Relaxed structures: P-3m1 PdTe2(0001) on Fm-3m HfO2(111)

3 cells of PdTe2(0001) on 4 of HfO2(111), with [01-10] along [10-1]; the film is strained by +1.4% and +1.4% in the plane and −1.7% along its normal. The learned potential PET-MAD placed the film on the substrate, for up to three pairs of terminations. DFT then relaxed up to 6 Å on each side of the interface, with the rest of the substrate held and the rest of the film rigid, and the same atoms of each slab alone.

The interface (28 Hf, 56 O, 9 Pd and 18 Te atoms), relaxed in r2SCAN+rVV10:
111
Lattice="7.1247 0 0 -3.5624 6.1702 0 0 0 48" pbc="T T F"
O 0.002 2.056 6.711
O 3.564 2.056 6.711
O -1.779 5.141 6.711
O 1.783 5.141 6.711
Hf 1.778 3.079 7.51
Hf 5.341 3.079 7.51
Hf -0.003 6.164 7.51
Hf 3.559 6.164 7.51
O 1.782 1.027 8.242
O 5.344 1.027 8.242
O 0.001 4.112 8.242
O 3.563 4.112 8.242
O 1.781 3.083 9.644
O 5.344 3.083 9.644
O 0 6.168 9.644
O 3.562 6.168 9.644
Hf 1.775 1.026 10.386
Hf 5.337 1.026 10.386
Hf -0.006 4.111 10.386
Hf 3.556 4.111 10.386
O 0 2.055 11.114
O 3.562 2.055 11.114
O -1.782 5.14 11.114
O 1.781 5.14 11.114
O 1.781 1.028 12.581
O 5.343 1.028 12.581
O 0 4.114 12.581
O 3.562 4.114 12.581
Hf 0 2.057 13.308
Hf 3.562 2.057 13.308
Hf -1.781 5.142 13.308
Hf 1.781 5.142 13.308
O 0 0 14.036
O 3.562 0 14.036
O -1.781 3.085 14.036
O 1.781 3.085 14.036
O 0 2.057 15.49
O 3.562 2.057 15.49
O -1.781 5.142 15.49
O 1.781 5.142 15.49
Hf 0 0 16.217
Hf 3.562 0 16.217
Hf -1.781 3.085 16.217
Hf 1.781 3.085 16.217
O 1.781 1.028 16.944
O 5.343 1.028 16.944
O 0 4.114 16.944
O 3.562 4.114 16.944
O 0 0 18.399
O 3.562 0 18.399
O -1.781 3.085 18.399
O 1.781 3.085 18.399
Hf 1.781 1.028 19.126
Hf 5.343 1.028 19.126
Hf 0 4.114 19.126
Hf 3.562 4.114 19.126
O 0 2.057 19.853
O 3.562 2.057 19.853
O -1.781 5.142 19.853
O 1.781 5.142 19.853
O 5.352 1.036 21.344
O 1.773 1.054 21.322
O 0.017 4.092 21.32
O 3.547 4.104 21.305
Hf 0.005 2.06 22.043
Hf 3.559 2.06 22.05
Hf -1.787 5.144 22.056
Hf 1.784 5.139 22.058
O -1.796 3.122 22.786
O 1.805 3.099 22.832
O -3.543 6.144 22.788
O -0.026 6.149 22.762
O -0.022 2.046 24.159
O 3.604 2.004 24.186
O -1.771 5.158 24.231
O 1.765 5.2 24.201
Hf -0.009 0.026 24.937
Hf 5.344 3.072 24.909
Hf -0.01 6.163 24.914
Hf 1.781 3.081 24.952
O 1.767 1.073 25.697
O 0.008 4.101 25.692
O 3.533 4.068 25.668
O 5.405 1.058 25.752
Te 4.081 1.02 28.59
Te 0.665 3.062 28.6
Te -2.95 5.251 28.582
Pd -1.776 3.111 29.852
Pd 1.787 5.169 29.901
Pd 1.786 1.053 29.992
Te -0.615 1.069 31.236
Te 2.997 3.133 31.225
Te -0.579 5.145 31.236
Te 4.144 1.024 33.638
Te 0.582 3.081 33.638
Te 4.144 5.138 33.638
Pd 1.769 1.026 34.973
Pd 5.331 3.083 34.973
Pd 1.769 5.139 34.973
Te 6.522 1.027 36.308
Te 2.959 3.084 36.308
Te -0.603 5.141 36.308
Te 4.141 1.02 38.721
Te 0.578 3.077 38.721
Te 4.141 5.133 38.721
Pd 1.767 1.021 40.033
Pd 5.329 3.078 40.033
Pd 1.767 5.135 40.033
Te 6.516 1.021 41.366
Te 2.954 3.077 41.366
Te -0.608 5.134 41.366

The strained slab of P-3m1 PdTe2(0001) alone (9 Pd and 18 Te atoms), relaxed in r2SCAN+rVV10:
27
Lattice="7.1247 0 0 -3.5624 6.1702 0 0 0 25.92" pbc="T T F"
Te 4.168 1.057 6.57
Te 0.606 3.115 6.57
Te -2.956 5.173 6.569
Pd 1.792 1.058 7.899
Pd -1.771 3.115 7.899
Pd 1.793 5.172 7.901
Te -0.583 1.06 9.212
Te 2.98 3.114 9.212
Te -0.583 5.171 9.211
Te 4.166 1.056 11.623
Te 0.603 3.113 11.623
Te -2.959 5.17 11.623
Pd 1.791 1.058 12.959
Pd -1.772 3.115 12.959
Pd 1.791 5.171 12.959
Te -0.581 1.059 14.294
Te 2.981 3.116 14.294
Te -0.581 5.172 14.294
Te 4.163 1.052 16.706
Te 0.6 3.108 16.706
Te -2.962 5.165 16.706
Pd 1.789 1.053 18.019
Pd -1.774 3.11 18.019
Pd 1.789 5.166 18.019
Te -0.587 1.052 19.351
Te 2.976 3.109 19.351
Te -0.587 5.166 19.351
